Relaxed structures from a DFT study of these cases:
- an O vacancy with added F near the interface of SiO2 on the polar faces of GaN
- an O vacancy near the interface of SiO2 on the polar faces of GaN

They can include metastable forms and reference structures, such as a clean host or a free molecule. Learned potentials proposed many of the starting structures, and made any amorphous part.

A periodic cell (FGa79H6N75O72Si33, charge +1), relaxed in r2SCAN:
266
Lattice="11.4786 0 0 -0.4415 11.4701 0 0.483 -0.349 25.1699" pbc="T T T"
N 2.31 8.869 0.435
N 8.467 7.22 0.515
N 4.605 11.137 0.602
N 9.392 4.201 0.705
N 6.259 4.902 0.745
N 3.233 5.754 0.717
N 0.126 6.498 0.721
N 5.42 8.035 0.685
N 10.719 9.584 0.83
N 7.733 10.377 0.848
N 1.898 0.482 0.852
N 10.326 1.206 0.91
N 7.211 1.946 0.898
N 1.021 3.488 0.853
N 4.124 2.744 0.968
Ga 10.263 7.755 1.25
Ga 4.082 9.371 1.208
Ga 3.73 0.904 1.343
Ga 8.025 5.45 1.265
Ga 1.89 7.083 1.257
Ga 7.208 8.57 1.322
Ga 1.039 10.11 1.316
Ga 6.769 0.134 1.382
Ga 8.991 2.45 1.437
Ga 2.775 4.017 1.433
Ga 11.133 4.758 1.362
Ga 5.01 6.224 1.364
Ga 0.574 1.724 1.502
Ga 5.895 3.207 1.521
Ga 9.466 10.909 1.496
N 1.914 7.068 3.245
N 10.266 7.798 3.247
N 4.108 9.338 3.216
N 6.771 0.141 3.349
N 3.694 0.91 3.332
N 11.162 4.742 3.328
N 8.077 5.513 3.26
N 5.005 6.276 3.309
N 7.207 8.557 3.281
N 1.036 10.091 3.285
N 0.598 1.698 3.428
N 8.971 2.455 3.395
N 5.89 3.21 3.439
N 2.783 3.997 3.371
N 9.434 10.867 3.425
Ga 3.234 5.795 3.933
Ga 0.137 6.545 3.892
Ga 8.523 7.278 3.93
Ga 5.43 8.07 3.91
Ga 2.366 8.835 3.919
Ga 10.757 9.56 3.945
Ga 4.562 11.098 3.948
Ga 1.928 0.398 3.96
Ga 10.306 1.189 4.028
Ga 7.212 1.92 4.009
Ga 4.105 2.699 3.988
Ga 1.017 3.494 3.996
Ga 9.39 4.256 3.963
Ga 6.334 5.017 3.974
Ga 7.654 10.334 3.969
N 1.917 0.402 5.928
N 4.111 2.711 5.944
N 1.022 3.479 5.94
N 9.391 4.253 5.925
N 6.33 5.019 5.928
N 3.255 5.788 5.884
N 0.15 6.544 5.871
N 8.528 7.288 5.901
N 5.45 8.068 5.89
N 2.375 8.845 5.888
N 10.767 9.577 5.91
N 7.663 10.339 5.937
N 4.572 11.105 5.92
N 10.313 1.179 5.988
N 7.208 1.933 5.955
Ga 3.683 0.913 6.533
Ga 5.89 3.233 6.548
Ga 2.79 4.017 6.525
Ga 11.166 4.759 6.511
Ga 1.931 7.056 6.492
Ga 10.291 7.806 6.525
Ga 6.779 0.145 6.558
Ga 0.617 1.689 6.568
Ga 8.97 2.463 6.555
Ga 8.078 5.523 6.591
Ga 5.011 6.291 6.558
Ga 7.211 8.557 6.558
Ga 4.138 9.326 6.559
Ga 1.042 10.093 6.557
Ga 9.439 10.839 6.554
N 1.957 7.061 8.428
N 6.792 0.153 8.522
N 3.684 0.921 8.491
N 8.968 2.45 8.507
N 5.888 3.239 8.505
N 2.778 4.037 8.467
N 11.16 4.75 8.46
N 5.027 6.288 8.528
N 10.286 7.814 8.488
N 7.226 8.56 8.532
N 4.159 9.326 8.542
N 1.049 10.098 8.547
N 9.461 10.832 8.534
N 0.637 1.69 8.566
N 8.068 5.515 8.568
Ga 4.091 2.746 9.048
Ga 0.187 6.548 8.995
Ga 10.302 1.179 9.063
Ga 7.193 1.955 9.14
Ga 1.032 3.534 9.101
Ga 9.408 4.231 9.136
Ga 2.373 8.804 9.135
Ga 7.676 10.342 9.145
Ga 4.576 11.143 9.111
Ga 1.968 0.392 9.178
Ga 6.294 4.998 9.236
Ga 3.255 5.798 9.161
Ga 8.541 7.294 9.198
Ga 5.489 8.037 9.2
Ga 10.783 9.546 9.186
N 4.03 2.779 10.934
N 0.249 6.558 10.866
N 10.335 1.17 11.031
N 7.171 1.956 11.101
N 0.98 3.543 11.114
N 9.403 4.195 11.088
N 3.269 5.803 11.085
N 2.408 8.82 11.093
N 7.732 10.364 11.104
N 4.561 11.169 11.086
N 8.539 7.279 11.186
N 5.513 8.064 11.23
N 10.819 9.5 11.247
N 1.986 0.422 11.285
N 6.246 4.971 11.257
Ga 0.618 1.725 11.407
Ga 4.166 9.363 11.48
Ga 11.14 4.883 11.596
Ga 9.511 10.844 11.571
Ga 6.807 0.163 11.717
Ga 3.807 1.071 11.748
Ga 8.956 2.422 11.706
Ga 5.759 3.136 11.724
Ga 10.374 7.606 11.688
Ga 2.79 4.047 11.77
Ga 8.047 5.455 11.768
Ga 1.928 7.018 11.784
Ga 7.284 8.61 11.901
Ga 1.129 10.038 11.903
Ga 4.942 6.289 11.97
O 10.653 6.037 13.07
O 4.897 2.021 13.191
H 2.74 3.934 13.29
H 1.703 6.924 13.287
O 8.875 1.851 13.435
O 6.117 11.191 13.425
F 10.627 -0.052 13.475
O 8.203 5.271 13.553
O 7.439 8.919 13.7
O 1.355 9.735 13.665
O 4.769 6.397 13.79
Si 9.62 5.548 14.248
Si 9.584 0.857 14.446
Si 6.934 10.267 14.454
Si 4.949 2.388 14.805
O 6.054 3.595 14.862
O 10.141 4.184 14.927
O 3.103 8.072 14.927
Si 2.289 9.474 14.948
O 3.408 10.664 14.957
O 8.235 11.135 14.996
Si 3.888 6.664 15.126
O 3.498 2.883 15.311
O 2.788 5.453 15.302
O 9.627 6.777 15.297
O 10.539 1.621 15.475
O 5.414 1.14 15.711
O 0.969 3.429 15.676
O 5.902 10.088 15.693
Si 10.879 3.164 15.938
Si 2.477 3.987 15.924
O 7.353 5.806 16.014
Si 4.615 11.042 15.981
Si 6.758 4.284 16.16
O 1.432 9.546 16.298
Si 8.498 6.906 16.441
O 4.745 6.756 16.538
O 8.143 8.481 16.64
O 7.886 3.257 16.692
O 10.415 9.887 16.873
O 5.594 4.411 17.283
O 10.323 3.312 17.464
O 2.607 4.077 17.506
Si 0.413 9.596 17.524
Si 8.939 9.62 17.501
O 4.128 10.813 17.497
O 7.989 10.914 17.7
Si 5.236 5.9 17.854
O 9.089 6.439 17.871
Si 8.789 3.164 18.049
O 0.451 8.174 18.315
O 0.849 10.804 18.531
O 6.574 6.392 18.678
O 8.541 1.774 18.814
Si 2.7 4.843 18.913
O 4.032 5.775 18.918
Si 4.798 -0.169 19.028
Si 7.932 0.287 19.008
O 9.298 9.161 19.017
O 6.34 0.288 19.146
O 8.326 4.327 19.084
O 1.414 5.795 19.148
Si 8.107 5.939 19.067
O 3.913 1.168 19.277
Si 0.951 7.285 19.582
O 2.81 3.645 19.97
O 3.959 10.055 20.006
Si 1.129 -0.159 20.075
O 2.243 8.013 20.223
O 1.592 1.371 20.335
Si 3.062 2.092 20.311
Si 9.364 10.08 20.364
O 8.07 11.045 20.35
O 8.574 6.587 20.461
O 10.619 11.09 20.469
O 11.205 7.11 20.649
Si 2.817 9.352 20.932
O 1.595 10.405 21.053
Si 9.745 7.342 21.296
O 9.441 8.926 21.477
O 3.933 2.196 21.668
O 5.348 0.051 22.322
O 3.228 8.92 22.449
Si 4.83 1.49 22.796
O 9.656 6.745 22.824
O 5.729 8.974 23.401
O 4.929 4.482 23.503
O 11.075 4.593 23.542
O 1.112 7.662 23.52
O 6.051 2.249 23.558
O 9.783 2.232 23.626
O 8.374 4.423 23.638
O 2.334 5.055 23.562
O 1.131 1.202 23.734
O 6.977 6.57 23.655
O 7.801 -0.238 23.802
O 4.281 6.924 23.802
O 8.324 8.641 23.842
Si 2.29 8.709 23.775
Ga 5.612 10.717 23.764
O 9.926 10.656 23.826
Ga 0.767 5.907 23.924
Si 8.532 7.054 23.944
O 1.657 10.213 23.875
O 3.711 1.047 23.956
Si 9.802 3.774 24.047
Ga 6.613 4.013 23.958
Ga 10.867 0.899 24.101
Si 3.785 5.395 24.087
Si 5.742 7.573 24.081
Si 8.457 10.178 24.244
Si 2.323 0.292 24.26
H 7.669 1.564 25.041
H 1.511 3.084 24.999
H 11.146 9.357 24.983
H 4.687 2.418 25.122

A periodic cell (FGa79H6N75O72Si33, net moment 1 μB), relaxed in r2SCAN:
266
Lattice="11.4786 0 0 -0.4415 11.4701 0 0.483 -0.349 25.1699" pbc="T T T"
N 2.303 8.847 0.424
N 8.459 7.198 0.496
N 4.594 11.112 0.597
N 9.382 4.179 0.689
N 6.25 4.876 0.735
N 3.223 5.729 0.707
N 0.119 6.477 0.706
N 5.41 8.007 0.676
N 1.888 0.46 0.835
N 1.009 3.465 0.841
N 10.71 9.561 0.816
N 7.72 10.352 0.837
N 10.314 1.186 0.898
N 7.198 1.922 0.89
N 4.11 2.719 0.959
Ga 10.253 7.732 1.242
Ga 4.072 9.344 1.207
Ga 3.716 0.879 1.344
Ga 8.015 5.428 1.258
Ga 1.881 7.06 1.254
Ga 7.198 8.544 1.315
Ga 1.029 10.087 1.308
Ga 6.758 0.111 1.382
Ga 8.977 2.429 1.429
Ga 2.762 3.992 1.43
Ga 11.122 4.736 1.355
Ga 4.998 6.197 1.361
Ga 0.564 1.7 1.494
Ga 5.881 3.182 1.517
Ga 9.454 10.886 1.486
N 8.059 5.482 3.247
N 1.897 7.038 3.237
N 10.25 7.767 3.231
N 4.089 9.309 3.206
N 6.751 0.113 3.341
N 3.675 0.882 3.324
N 11.145 4.713 3.315
N 4.986 6.244 3.301
N 7.189 8.526 3.268
N 1.02 10.063 3.272
N 0.581 1.668 3.414
N 8.953 2.427 3.381
N 5.869 3.181 3.431
N 2.764 3.967 3.364
N 9.416 10.837 3.409
Ga 3.215 5.762 3.937
Ga 0.118 6.514 3.892
Ga 8.507 7.247 3.923
Ga 5.41 8.039 3.908
Ga 2.347 8.807 3.919
Ga 10.74 9.531 3.938
Ga 4.541 11.069 3.948
Ga 1.909 0.369 3.962
Ga 10.287 1.16 4.021
Ga 7.194 1.893 4.007
Ga 4.085 2.669 3.994
Ga 0.998 3.462 3.995
Ga 9.373 4.226 3.962
Ga 6.316 4.987 3.974
Ga 7.635 10.305 3.964
N 1.892 0.369 5.919
N 7.184 1.903 5.944
N 4.084 2.676 5.945
N 0.997 3.441 5.931
N 9.369 4.218 5.916
N 6.306 4.986 5.922
N 3.229 5.747 5.883
N 0.126 6.506 5.864
N 8.507 7.251 5.883
N 5.419 8.031 5.878
N 2.35 8.812 5.882
N 10.745 9.541 5.892
N 7.635 10.305 5.921
N 4.542 11.072 5.91
N 10.287 1.144 5.967
Ga 3.654 0.876 6.547
Ga 2.757 3.977 6.541
Ga 11.145 4.718 6.519
Ga 1.905 7.021 6.493
Ga 10.267 7.773 6.526
Ga 7.185 8.517 6.544
Ga 9.415 10.804 6.547
Ga 6.75 0.115 6.552
Ga 0.586 1.652 6.577
Ga 8.95 2.424 6.559
Ga 5.864 3.199 6.554
Ga 8.056 5.487 6.59
Ga 4.984 6.254 6.563
Ga 4.112 9.293 6.563
Ga 1.014 10.062 6.562
N 1.928 7.022 8.423
N 6.752 0.126 8.502
N 3.65 0.88 8.501
N 8.945 2.407 8.499
N 5.855 3.204 8.504
N 2.733 3.989 8.481
N 11.137 4.699 8.461
N 4.991 6.245 8.528
N 10.258 7.773 8.477
N 7.191 8.505 8.498
N 4.129 9.292 8.542
N 1.017 10.069 8.537
N 9.429 10.786 8.498
N 0.595 1.643 8.55
N 8.039 5.474 8.558
Ga 0.156 6.503 8.992
Ga 10.267 1.114 9.099
Ga 7.173 1.923 9.139
Ga 4.059 2.706 9.06
Ga 0.986 3.462 9.145
Ga 9.379 4.189 9.14
Ga 2.333 8.772 9.131
Ga 7.645 10.296 9.11
Ga 4.549 11.107 9.125
Ga 1.92 0.365 9.204
Ga 6.268 4.96 9.241
Ga 3.217 5.753 9.167
Ga 8.511 7.256 9.193
Ga 5.461 7.999 9.199
Ga 10.744 9.518 9.206
N 4.002 2.739 10.945
N 0.222 6.495 10.857
N 10.269 1.088 11.03
N 7.639 10.294 11.011
N 7.152 1.931 11.092
N 9.367 4.166 11.082
N 3.229 5.751 11.092
N 2.37 8.779 11.081
N 4.529 11.128 11.125
N 0.926 3.456 11.159
N 8.506 7.241 11.177
N 5.472 8.012 11.226
N 10.801 9.447 11.219
N 1.943 0.391 11.278
N 6.221 4.931 11.26
Ga 4.124 9.31 11.476
Ga 0.514 1.629 11.556
Ga 11.103 4.833 11.604
Ga 6.805 0.12 11.669
Ga 3.758 1.033 11.749
Ga 8.946 2.373 11.708
Ga 5.737 3.094 11.732
Ga 10.352 7.577 11.665
Ga 2.738 3.992 11.781
Ga 8.025 5.42 11.777
Ga 1.889 6.98 11.773
Ga 9.4 10.745 11.787
Ga 7.252 8.593 11.876
Ga 1.086 10.009 11.89
Ga 4.911 6.243 11.96
O 10.637 6.036 13.064
O 4.88 2.07 13.223
H 2.701 3.921 13.306
H 1.666 6.934 13.281
O 6.791 -0.016 13.443
O 9.06 2.083 13.497
O 8.194 5.288 13.571
F 11.268 0.752 13.671
O 7.403 9.005 13.662
O 1.467 9.838 13.652
O 4.768 6.362 13.786
Si 9.602 5.618 14.262
Si 7.143 10.434 14.392
Si 9.823 1.064 14.452
Si 4.949 2.464 14.825
O 8.584 11.172 14.815
O 6.052 3.673 14.898
O 3.132 8.097 14.865
Si 2.391 9.534 14.926
O 3.585 10.651 14.943
O 10.15 4.35 15.074
Si 3.889 6.687 15.105
O 9.584 6.909 15.244
O 3.491 2.948 15.336
O 2.765 5.508 15.318
O 6.15 10.314 15.686
O 5.419 1.238 15.755
O 10.395 1.798 15.762
O 0.954 3.503 15.781
Si 2.473 4.048 15.955
O 7.336 5.918 16.014
Si 4.765 11.11 15.968
Si 10.855 3.323 16.093
Si 6.766 4.382 16.176
O 1.55 9.618 16.293
Si 8.496 7.011 16.427
O 4.731 6.827 16.525
O 7.908 3.391 16.743
O 8.19 8.593 16.667
O 10.515 9.926 16.858
O 5.614 4.512 17.314
O 2.658 4.154 17.533
Si 0.509 9.623 17.503
Si 9.035 9.716 17.496
O 4.267 10.814 17.478
O 10.33 3.548 17.625
O 8.138 11.051 17.695
Si 5.242 6.006 17.851
O 9.082 6.508 17.852
Si 8.781 3.31 18.12
O 0.527 8.181 18.267
O 0.935 10.805 18.546
O 6.567 6.544 18.664
O 8.551 1.901 18.86
Si 2.756 4.906 18.94
O 4.053 5.885 18.934
Si 4.892 -0.157 19.01
Si 8.021 0.382 19.008
O 9.389 9.255 19.017
Si 8.088 6.064 19.062
O 6.431 0.304 19.153
O 8.256 4.452 19.152
O 1.453 5.826 19.217
O 3.999 1.181 19.254
Si 0.981 7.332 19.578
O 2.937 3.693 19.972
O 4.035 10.069 19.992
Si 1.218 -0.103 20.066
O 2.247 8.096 20.225
O 1.661 1.442 20.263
Si 3.148 2.125 20.274
O 8.562 6.733 20.443
Si 9.447 10.16 20.37
O 8.171 11.145 20.35
O 10.719 11.148 20.493
O 11.212 7.178 20.622
Si 2.879 9.407 20.934
O 1.712 10.521 21.071
Si 9.761 7.42 21.289
O 9.496 9.008 21.489
O 3.983 2.19 21.653
O 5.354 0.025 22.324
O 3.254 8.933 22.452
Si 4.842 1.466 22.795
O 9.66 6.766 22.796
O 5.731 8.949 23.398
O 4.926 4.458 23.495
O 11.06 4.592 23.524
O 2.33 5.025 23.55
O 1.135 7.635 23.488
O 6.057 2.225 23.566
O 9.785 2.222 23.603
O 8.369 4.411 23.62
O 6.975 6.552 23.639
O 1.122 1.179 23.716
O 7.792 -0.256 23.793
O 4.276 6.899 23.787
O 8.316 8.627 23.825
Si 2.299 8.693 23.763
O 9.916 10.643 23.822
Ga 5.605 10.689 23.773
O 3.701 1.028 23.934
Ga 0.769 5.889 23.914
Si 8.53 7.04 23.924
O 1.644 10.189 23.864
Si 9.796 3.761 24.033
Ga 6.61 3.993 23.956
Ga 10.858 0.885 24.094
Si 3.78 5.369 24.079
Si 5.737 7.547 24.075
Si 2.314 0.27 24.244
Si 8.448 10.161 24.236
H 7.65 1.54 25.033
H 1.503 3.062 24.987
H 11.137 9.335 24.969
H 4.672 2.394 25.113

A periodic cell (FGa79H6N75O72Si33, charge -1), relaxed in r2SCAN:
266
Lattice="11.4786 0 0 -0.4415 11.4701 0 0.483 -0.349 25.1699" pbc="T T T"
N 2.311 8.853 0.42
N 8.466 7.204 0.497
N 4.601 11.12 0.596
N 9.389 4.186 0.686
N 6.258 4.883 0.732
N 3.231 5.736 0.706
N 0.125 6.484 0.706
N 5.417 8.014 0.677
N 1.897 0.467 0.832
N 1.018 3.472 0.836
N 10.716 9.567 0.813
N 7.727 10.361 0.836
N 10.321 1.192 0.893
N 7.205 1.928 0.886
N 4.12 2.726 0.955
Ga 10.261 7.738 1.25
Ga 4.079 9.352 1.212
Ga 3.725 0.887 1.349
Ga 8.023 5.434 1.264
Ga 1.888 7.066 1.258
Ga 7.206 8.552 1.32
Ga 1.037 10.093 1.308
Ga 6.765 0.119 1.387
Ga 8.985 2.435 1.431
Ga 2.771 3.998 1.432
Ga 11.13 4.742 1.357
Ga 5.007 6.203 1.366
Ga 0.571 1.707 1.492
Ga 5.89 3.189 1.52
Ga 9.462 10.893 1.488
N 8.069 5.489 3.247
N 1.908 7.045 3.235
N 10.259 7.772 3.233
N 4.101 9.316 3.207
N 6.762 0.12 3.34
N 3.688 0.889 3.321
N 11.154 4.719 3.309
N 4.999 6.251 3.302
N 7.201 8.533 3.269
N 1.03 10.069 3.265
N 0.591 1.677 3.406
N 8.962 2.435 3.376
N 5.882 3.189 3.429
N 2.776 3.975 3.36
N 9.427 10.844 3.407
Ga 3.227 5.769 3.943
Ga 0.13 6.518 3.899
Ga 8.516 7.253 3.934
Ga 5.423 8.046 3.916
Ga 2.357 8.814 3.922
Ga 10.751 9.538 3.943
Ga 1.919 0.376 3.96
Ga 10.298 1.168 4.024
Ga 7.205 1.9 4.013
Ga 4.098 2.678 4
Ga 1.008 3.471 3.997
Ga 9.384 4.233 3.968
Ga 6.328 4.993 3.987
Ga 7.646 10.312 3.972
Ga 4.553 11.078 3.958
N 1.903 0.376 5.903
N 7.197 1.909 5.943
N 4.099 2.686 5.942
N 1.01 3.452 5.922
N 9.382 4.225 5.912
N 6.323 4.991 5.931
N 3.245 5.758 5.883
N 0.14 6.508 5.862
N 8.516 7.255 5.891
N 5.437 8.038 5.879
N 2.364 8.819 5.877
N 10.76 9.546 5.891
N 7.647 10.311 5.921
N 4.557 11.082 5.914
N 10.299 1.153 5.96
Ga 3.658 0.887 6.55
Ga 2.769 3.986 6.547
Ga 11.155 4.718 6.537
Ga 1.918 7.029 6.5
Ga 10.282 7.774 6.528
Ga 6.768 0.126 6.57
Ga 0.601 1.661 6.579
Ga 8.962 2.433 6.569
Ga 5.881 3.202 6.572
Ga 8.075 5.487 6.616
Ga 5.001 6.262 6.575
Ga 7.2 8.527 6.561
Ga 4.127 9.298 6.566
Ga 1.032 10.075 6.568
Ga 9.43 10.814 6.553
N 1.942 7.033 8.423
N 6.775 0.135 8.516
N 3.646 0.895 8.488
N 0.614 1.658 8.52
N 8.958 2.417 8.492
N 5.88 3.205 8.515
N 2.751 4.003 8.473
N 11.144 4.695 8.468
N 5.013 6.259 8.534
N 10.274 7.766 8.469
N 7.209 8.52 8.514
N 4.147 9.295 8.531
N 1.04 10.084 8.531
N 9.448 10.791 8.492
N 8.062 5.47 8.58
Ga 0.171 6.493 9
Ga 10.297 1.145 9.105
Ga 4.073 2.714 9.058
Ga 2.352 8.785 9.138
Ga 7.67 10.311 9.127
Ga 4.547 11.123 9.101
Ga 1.91 0.396 9.247
Ga 7.213 1.935 9.19
Ga 1.003 3.458 9.172
Ga 9.398 4.165 9.204
Ga 3.234 5.762 9.17
Ga 8.527 7.259 9.208
Ga 5.478 8.013 9.219
Ga 10.774 9.509 9.172
Ga 6.283 4.965 9.257
N 4.014 2.752 10.937
N 0.24 6.496 10.86
N 10.304 1.094 10.98
N 7.179 1.94 11.137
N 0.957 3.473 11.129
N 9.387 4.122 11.145
N 3.254 5.774 11.087
N 2.39 8.794 11.083
N 7.701 10.322 11.052
N 4.522 11.147 11.057
N 8.517 7.248 11.183
N 10.823 9.43 11.168
N 1.938 0.413 11.272
N 6.231 4.942 11.267
N 5.501 8.045 11.25
Ga 4.144 9.345 11.487
Ga 6.787 0.135 11.647
Ga 11.128 4.817 11.616
Ga 9.501 10.787 11.557
Ga 3.745 1.039 11.722
Ga 5.745 3.094 11.731
Ga 10.367 7.572 11.66
Ga 0.491 1.68 11.8
Ga 2.739 4.004 11.766
Ga 8.05 5.4 11.772
Ga 1.907 6.993 11.769
Ga 7.29 8.614 11.922
Ga 1.096 10.043 11.879
Ga 8.993 2.287 12.028
Ga 4.926 6.259 11.969
O 10.634 6.087 13.062
O 4.869 2.074 13.215
H 2.746 3.963 13.292
H 1.694 6.928 13.277
F 10.084 10.932 13.331
O 6.027 11.218 13.354
O 11.432 1.699 13.525
O 8.175 5.35 13.575
O 1.457 9.793 13.637
O 7.548 9.095 13.678
O 4.752 6.388 13.798
Si 9.936 1.158 14.114
Si 9.594 5.664 14.251
Si 7.077 10.514 14.357
O 8.726 0.091 14.671
Si 4.918 2.462 14.813
O 6.021 3.678 14.889
O 3.102 8.091 14.918
Si 2.356 9.527 14.93
O 10.13 4.38 15.033
O 3.534 10.653 14.962
Si 3.864 6.681 15.118
O 3.464 2.939 15.333
O 2.744 5.496 15.323
O 9.564 6.933 15.26
O 10.206 1.827 15.604
O 5.395 1.236 15.742
O 6.121 10.31 15.68
O 0.918 3.491 15.782
Si 2.431 4.029 15.943
Si 10.808 3.273 15.993
O 7.309 5.911 16.025
Si 4.739 11.107 15.956
Si 6.736 4.374 16.171
O 1.494 9.627 16.286
Si 8.467 7.007 16.431
O 4.709 6.809 16.543
O 7.869 3.379 16.728
O 8.134 8.578 16.691
O 10.459 9.915 16.852
O 5.586 4.491 17.316
O 2.638 4.137 17.525
Si 0.456 9.625 17.492
Si 8.985 9.703 17.5
O 4.248 10.817 17.475
O 10.311 3.485 17.552
O 8.082 11.028 17.699
Si 5.219 5.981 17.86
O 9.064 6.504 17.854
Si 8.776 3.278 18.076
O 0.492 8.185 18.265
O 0.875 10.807 18.544
O 6.549 6.502 18.683
O 8.531 1.885 18.847
Si 2.723 4.89 18.927
O 4.029 5.859 18.945
Si 4.863 -0.153 19.001
Si 7.986 0.377 19.003
O 9.362 9.251 19.021
O 8.275 4.423 19.128
Si 8.08 6.031 19.056
O 6.396 0.317 19.17
O 3.958 1.178 19.244
O 1.425 5.821 19.198
Si 0.958 7.328 19.563
O 2.883 3.682 19.974
O 4.006 10.073 19.987
Si 1.179 -0.116 20.07
O 2.235 8.079 20.208
O 1.634 1.423 20.288
Si 3.116 2.118 20.273
O 8.135 11.139 20.35
O 8.553 6.698 20.445
Si 9.411 10.155 20.372
O 10.682 11.141 20.513
O 11.198 7.181 20.621
Si 2.855 9.394 20.92
O 1.673 10.489 21.062
Si 9.742 7.41 21.281
O 9.457 8.995 21.486
O 3.977 2.188 21.639
O 5.351 0.028 22.327
O 3.246 8.923 22.435
Si 4.841 1.474 22.784
O 9.656 6.768 22.795
O 5.728 8.957 23.399
O 6.061 2.233 23.548
O 4.928 4.465 23.495
O 11.064 4.6 23.521
O 1.133 7.645 23.492
O 9.795 2.228 23.598
O 8.373 4.412 23.616
O 2.335 5.037 23.55
O 6.977 6.558 23.641
O 1.127 1.181 23.712
O 7.796 -0.251 23.788
O 4.282 6.905 23.787
O 8.315 8.632 23.83
Si 2.304 8.697 23.759
O 9.919 10.647 23.816
Ga 5.607 10.699 23.776
O 3.702 1.047 23.929
Ga 0.772 5.898 23.917
Si 8.533 7.046 23.928
O 1.662 10.198 23.858
Si 9.802 3.767 24.032
Ga 6.614 3.998 23.955
Ga 10.863 0.889 24.092
Si 3.785 5.377 24.081
Si 5.741 7.556 24.078
Si 2.323 0.279 24.243
Si 8.452 10.167 24.237
H 7.658 1.545 25.03
H 1.513 3.072 24.983
H 11.143 9.337 24.967
H 4.68 2.398 25.11
